Relaxed structures from a DFT study of interstitial F in amorphous Ga-Zn oxide (Ga:Zn = 1:5)

They can include metastable forms and reference structures, such as a clean host or a free molecule. Learned potentials proposed many of the starting structures, and made any amorphous part.

A periodic cell (FGa12O78Zn60, charge -1), relaxed in r2SCAN:
151
Lattice="12.2873 0 0 0 12.2873 0 0 0 12.2873" pbc="T T T"
Zn 8.27 0.602 0.121
Zn 11.392 5.895 0.091
O 7.155 8.602 0.126
Zn 2.339 12.006 0.348
Zn 11.447 0.687 0.352
O 9.764 7.053 0.387
O 0.997 6.233 0.452
O 4.859 10.818 0.619
Zn 3.611 9.48 0.74
O 3.659 1.097 0.91
O 8.759 2.327 0.919
O 12.108 8.909 1.025
O 1.779 3.417 1.137
Zn 8.764 5.491 1.094
O 4.221 6.028 1.065
Zn 2.451 5.227 1.337
Zn 9.151 10.301 1.31
O 10.66 4.597 1.391
O 7.622 11.535 1.41
O 10.577 11.56 1.379
Zn 5.58 4.722 1.788
Zn 1.039 7.576 1.889
Zn 10.572 7.962 1.937
Zn 0.008 3.372 2.03
O 7.191 5.957 2.022
Zn 7.117 7.954 1.973
O 2.728 8.484 2.009
Zn 12.111 10.532 2.033
Zn 4.648 12.093 2.024
O 1.607 11.372 2.074
O 11.798 1.524 2.169
Zn 2.974 2.337 2.249
O 8.949 8.824 2.595
Zn 4.12 7.186 2.714
O 5.502 8.509 2.824
Zn 8.626 2.655 2.878
O 4.392 3.488 2.969
O 11.689 6.812 2.997
Zn 10.409 0.277 3.091
O 5.866 0.868 3.116
O 2.542 6.052 3.215
Zn 2.368 9.971 3.249
Ga 7.331 12.034 3.232
Zn 0.819 0.445 3.271
Zn 10.849 5.084 3.391
O 7.046 3.592 3.525
O 3.97 11.059 3.64
O 8.72 0.833 3.653
O 0.405 4.277 3.708
O 11.748 11.348 3.826
O 2.291 1.528 3.923
Ga 5.653 2.496 3.955
O 10.01 3.479 3.998
Zn 7.125 5.516 4.028
Ga 5.219 9.743 4.137
Zn 0.893 6.175 4.21
Zn 3.668 4.836 4.25
O 6.893 10.563 4.292
O 5.232 5.943 4.444
Zn 9.107 8.385 4.455
O 1.441 9.005 4.581
Zn 1.248 2.976 4.829
O 8.508 6.575 4.8
Zn 3.145 0.087 4.973
F 10.976 8.375 5.222
Zn 0.165 10.226 5.267
Ga 10.397 2.611 5.532
O 4.559 8.865 5.616
O 5.044 2.143 5.684
O 2.681 4.048 5.729
O 1.173 12.11 5.922
Zn 4.936 6.984 6.027
O 10.163 0.798 6.15
O 12.158 2.47 6.103
O 0.681 6.465 6.081
Zn 2.212 8.226 6.136
Zn 7.363 10.421 6.199
O 8.742 9.028 6.339
O 7.304 0.046 6.504
O 8.839 2.993 6.544
O 4.079 11.616 6.522
Zn 11.221 6.869 6.573
Zn 8.152 6.934 6.663
Ga 11.833 0.25 6.766
Ga 3.81 2.99 6.771
Zn 5.508 0.567 6.894
O 11.497 10.679 6.915
Ga 8.57 1.179 7.077
Zn 1.901 5.344 7.076
O 3.214 6.822 7.128
O 6.376 6.74 7.337
Zn 4.471 9.826 7.339
Ga 10.109 9.626 7.428
Zn 2.283 11.556 7.41
O 9.727 5.948 7.496
O 2.684 1.798 7.601
O 2.034 9.584 7.552
Zn 0.848 2.481 7.84
O 6.446 9.671 7.798
Ga 9.135 4.188 7.94
O 4.372 4.08 8.116
O 11.154 8.223 8.086
Zn 5.91 5.106 8.365
O 12.04 0.926 8.547
O 1.254 4.239 8.589
Zn 0.459 9.246 8.61
O 5.406 0.944 8.804
O 10.52 3.393 8.807
O 8.452 1.235 8.912
O 7.611 4.383 8.865
Zn 6.05 7.938 8.908
O 9.371 10.547 8.851
Zn 3.146 7.357 9.006
Zn 7.482 10.419 9.11
O 4.328 8.901 9.151
Zn 3.55 1.167 9.288
Zn 10.351 6.901 9.278
O 2.523 11.79 9.333
Zn 3.038 4.122 9.544
Zn 10.342 1.649 9.596
Ga 6.881 0.815 9.84
Zn 11.927 4.273 9.753
O 8.61 7.444 9.922
Zn 0.716 12.186 9.944
O 1.502 8.302 10.039
Zn 2.983 9.988 9.975
O 5.925 6.34 10.093
O 11.989 10.483 10.162
Zn 7.772 5.682 10.305
O 3.075 5.889 10.346
O 11.664 6.072 10.419
Ga 10.202 10.94 10.464
O 3.108 2.524 10.665
O 7.225 11.416 10.657
Zn 1.308 6.561 10.863
O 10.043 0.415 11.128
O 11.803 3.051 11.305
O 6.609 1.571 11.489
Zn 4.747 5.787 11.507
O 8.655 4.593 11.636
Ga 8.732 8.177 11.589
Zn 0.592 9.377 11.584
O 0.867 0.627 11.729
Zn 1.402 2.52 11.714
O 9.585 9.785 11.725
O 2.339 10.247 11.771
Zn 4.646 2.232 11.94
Zn 7.31 3.291 12.011
Zn 10.154 3.289 12.234
O 5.511 3.958 12.248
Zn 6.56 10.451 12.242

A periodic cell (FGa12O78Zn60, charge -1), relaxed in HSE06:
151
Lattice="12.2873 0 0 0 12.2873 0 0 0 12.2873" pbc="T T T"
Zn 8.258 0.614 0.125
Zn 11.395 5.902 0.091
O 7.163 8.606 0.125
Zn 11.452 0.691 0.332
Zn 2.349 12.001 0.342
O 9.768 7.061 0.39
O 0.998 6.241 0.454
O 4.865 10.81 0.645
Zn 3.615 9.471 0.737
O 3.666 1.096 0.913
O 8.748 2.334 0.925
O 12.113 8.913 1.035
O 1.8 3.421 1.133
Zn 8.762 5.505 1.082
O 4.223 6.036 1.063
Zn 2.452 5.238 1.338
Zn 9.154 10.306 1.308
O 10.658 4.604 1.389
O 7.63 11.54 1.411
O 10.587 11.559 1.363
Zn 5.573 4.731 1.784
Zn 1.042 7.579 1.894
Zn 10.58 7.96 1.941
Zn 0.022 3.376 2.003
O 7.192 5.955 2.025
Zn 7.117 7.955 1.969
O 2.733 8.487 2.017
Zn 12.119 10.545 2.028
Zn 4.647 12.095 2.036
O 11.802 1.532 2.143
O 1.62 11.363 2.068
Zn 2.987 2.34 2.25
O 8.962 8.829 2.595
Zn 4.121 7.189 2.717
O 5.507 8.514 2.826
Zn 8.621 2.651 2.895
O 4.401 3.487 2.974
O 11.691 6.805 3.001
Zn 10.419 0.288 3.062
O 5.875 0.871 3.122
Zn 0.824 0.453 3.231
O 2.532 6.053 3.212
Ga 7.336 12.037 3.231
Zn 2.381 9.968 3.257
Zn 10.854 5.066 3.379
O 8.729 0.821 3.644
O 7.049 3.59 3.551
O 0.402 4.26 3.696
O 3.975 11.061 3.656
O 11.757 11.371 3.815
O 2.286 1.524 3.918
Ga 5.657 2.496 3.959
O 10.009 3.474 4.011
Zn 7.111 5.52 4.03
Ga 5.232 9.748 4.132
Zn 3.663 4.838 4.239
Zn 0.883 6.15 4.207
O 6.898 10.572 4.289
O 5.216 5.954 4.438
Zn 9.097 8.383 4.458
O 1.442 9.028 4.598
Zn 1.244 2.969 4.83
O 8.488 6.583 4.806
Zn 3.132 0.083 4.985
F 10.963 8.364 5.221
Zn 0.16 10.253 5.257
Ga 10.394 2.612 5.541
O 4.602 8.877 5.618
O 5.046 2.153 5.684
O 2.679 4.047 5.721
O 1.165 12.116 5.939
Zn 4.928 6.993 6.028
O 12.151 2.474 6.104
O 0.676 6.458 6.079
O 10.158 0.809 6.161
Zn 2.159 8.21 6.158
Zn 7.362 10.422 6.2
O 8.745 9.038 6.342
O 7.299 0.047 6.51
O 4.07 11.617 6.539
O 8.844 2.994 6.554
Zn 11.218 6.878 6.571
Zn 8.151 6.934 6.668
Ga 11.822 0.251 6.769
Ga 3.812 3.001 6.763
Zn 5.501 0.574 6.895
O 11.475 10.69 6.897
Ga 8.56 1.183 7.07
Zn 1.899 5.336 7.07
O 3.202 6.822 7.128
O 6.372 6.737 7.334
Zn 4.501 9.827 7.332
Ga 10.109 9.63 7.426
Zn 2.27 11.513 7.408
O 9.729 5.94 7.498
O 2.691 1.817 7.594
O 2.002 9.56 7.576
Zn 0.852 2.476 7.829
O 6.464 9.67 7.816
Ga 9.136 4.187 7.946
O 4.373 4.09 8.1
O 11.144 8.224 8.084
Zn 5.914 5.106 8.366
O 12.037 0.923 8.544
O 1.245 4.233 8.59
Zn 0.443 9.223 8.647
O 5.407 0.958 8.803
O 10.506 3.389 8.824
O 8.441 1.223 8.902
O 7.613 4.384 8.862
Zn 6.042 7.932 8.902
O 9.392 10.545 8.859
Zn 3.142 7.358 9.006
O 4.326 8.9 9.142
Zn 7.509 10.429 9.112
Zn 3.546 1.161 9.267
Zn 10.354 6.894 9.278
O 2.517 11.788 9.324
Zn 3.036 4.11 9.524
Zn 10.33 1.628 9.57
Ga 6.875 0.816 9.836
Zn 11.921 4.253 9.765
O 8.624 7.437 9.94
Zn 0.716 12.181 9.941
Zn 2.98 9.988 9.961
O 5.924 6.34 10.094
O 1.502 8.288 10.059
O 11.993 10.479 10.178
Zn 7.769 5.684 10.298
O 3.075 5.875 10.339
O 11.666 6.058 10.418
Ga 10.211 10.937 10.472
O 7.199 11.42 10.649
O 3.115 2.517 10.656
Zn 1.311 6.541 10.861
O 10.044 0.411 11.118
O 11.808 3.053 11.336
O 6.614 1.576 11.479
Zn 4.74 5.776 11.501
O 8.642 4.597 11.639
Ga 8.738 8.18 11.596
Zn 0.612 9.377 11.596
O 0.879 0.623 11.723
Zn 1.416 2.512 11.72
O 9.576 9.788 11.721
O 2.36 10.241 11.764
Zn 4.646 2.23 11.933
Zn 7.304 3.291 12.019
Zn 10.14 3.305 12.238
Zn 6.558 10.457 12.245
O 5.508 3.956 12.254

A periodic cell (Ga12O78Zn60), relaxed in r2SCAN:
150
Lattice="12.2873 0 0 0 12.2873 0 0 0 12.2873" pbc="T T T"
Zn 8.306 0.617 0.134
Zn 11.397 5.885 0.066
O 7.122 8.595 0.054
Zn 11.479 0.664 0.349
Zn 2.386 11.985 0.314
O 9.765 7.049 0.355
O 0.995 6.239 0.465
O 4.873 10.788 0.632
Zn 3.621 9.45 0.729
O 3.696 1.083 0.897
O 8.793 2.335 0.929
O 12.123 8.898 1.01
O 1.805 3.411 1.141
Zn 8.784 5.479 1.091
O 4.23 6.018 1.054
Zn 2.459 5.224 1.328
Zn 9.174 10.315 1.26
O 10.677 4.628 1.411
O 7.637 11.53 1.381
O 10.614 11.543 1.389
Zn 5.583 4.702 1.758
Zn 1.038 7.577 1.903
Zn 7.059 7.915 1.865
Zn 10.579 7.947 1.903
Zn 0.026 3.378 2.022
O 7.192 5.933 1.996
O 2.74 8.467 2.013
Zn 12.152 10.517 2.031
O 1.652 11.355 2.046
Zn 4.673 12.077 2.02
O 11.82 1.526 2.154
Zn 3.01 2.329 2.232
O 8.926 8.81 2.495
Zn 4.126 7.164 2.718
O 5.519 8.476 2.83
Zn 8.665 2.636 2.89
O 4.434 3.471 2.953
Zn 10.457 0.261 3.105
O 5.892 0.824 3.139
O 11.637 6.892 3.125
Zn 0.873 0.461 3.205
O 2.548 6.039 3.215
Zn 2.394 9.959 3.235
Ga 7.368 12.003 3.213
Zn 10.856 5.1 3.411
O 8.755 0.8 3.643
O 7.087 3.561 3.553
O 4 11.037 3.647
O 0.41 4.282 3.701
O 11.825 11.356 3.822
O 2.328 1.526 3.913
Ga 5.685 2.471 3.948
O 10.03 3.481 4.017
Zn 7.113 5.485 3.998
Ga 5.247 9.722 4.131
Zn 3.682 4.807 4.231
Zn 0.91 6.173 4.208
Zn 8.811 8.426 4.318
O 6.966 10.486 4.26
O 5.235 5.929 4.43
O 1.444 8.987 4.582
Zn 1.256 2.969 4.813
O 8.478 6.596 4.763
Zn 3.231 0.115 4.961
Zn 0.381 10.374 5.292
Ga 10.423 2.599 5.539
O 4.555 8.842 5.607
O 5.039 2.11 5.664
O 2.692 4.034 5.716
O 1.236 12.14 5.947
Zn 4.967 6.949 6.028
O 10.206 0.77 6.139
O 12.185 2.458 6.111
O 0.636 6.409 6.076
Zn 2.383 8.329 6.106
O 8.961 9.03 6.165
Zn 7.488 10.401 6.162
O 7.348 0.007 6.487
O 4.15 11.607 6.513
O 8.863 2.954 6.56
Zn 8.182 6.848 6.635
Ga 11.877 0.262 6.779
Ga 3.819 2.973 6.759
Zn 11.282 6.525 6.8
Zn 5.566 0.574 6.887
O 11.582 10.659 6.898
Ga 8.615 1.134 7.068
Zn 1.951 5.349 7.056
O 3.227 6.838 7.104
O 6.415 6.687 7.322
Zn 4.591 9.84 7.325
Ga 10.193 9.615 7.408
Zn 2.375 11.607 7.433
O 2.083 9.63 7.543
O 2.709 1.78 7.609
O 9.683 5.871 7.555
O 6.576 9.58 7.712
Zn 0.88 2.484 7.848
Ga 9.113 4.091 8.005
O 11.194 8.156 8.017
O 4.356 4.096 8.086
Zn 5.921 5.065 8.375
O 12.079 0.915 8.558
O 1.263 4.253 8.574
Zn 0.507 9.219 8.565
O 5.452 0.973 8.786
O 10.548 3.364 8.836
O 9.412 10.507 8.812
O 8.498 1.199 8.901
O 7.591 4.305 8.918
Zn 6.11 7.895 8.897
Zn 3.189 7.363 8.992
O 4.404 8.906 9.108
Zn 7.512 10.381 9.075
Zn 3.603 1.183 9.301
Zn 10.354 6.947 9.335
O 2.587 11.799 9.36
Zn 3.045 4.127 9.539
Zn 10.38 1.614 9.603
Ga 6.92 0.802 9.828
Zn 11.954 4.269 9.765
O 8.595 7.444 9.897
Zn 3.034 9.975 9.944
Zn 0.762 12.158 9.941
O 1.542 8.29 10
O 5.942 6.313 10.081
O 12.017 10.455 10.131
Zn 7.782 5.661 10.311
O 3.096 5.897 10.336
O 11.689 6.085 10.403
Ga 10.234 10.922 10.435
O 7.216 11.381 10.598
O 3.137 2.535 10.666
Zn 1.339 6.573 10.875
O 10.07 0.387 11.127
O 11.848 3.084 11.337
O 6.662 1.549 11.484
Zn 4.759 5.774 11.495
O 8.696 4.587 11.628
Ga 8.723 8.176 11.571
Zn 0.622 9.365 11.563
O 0.896 0.614 11.722
Zn 1.436 2.507 11.72
O 9.592 9.774 11.69
O 2.372 10.218 11.743
Zn 4.68 2.224 11.935
Zn 7.346 3.285 11.982
O 5.545 3.948 12.221
Zn 6.559 10.466 12.2
Zn 10.192 3.287 12.254
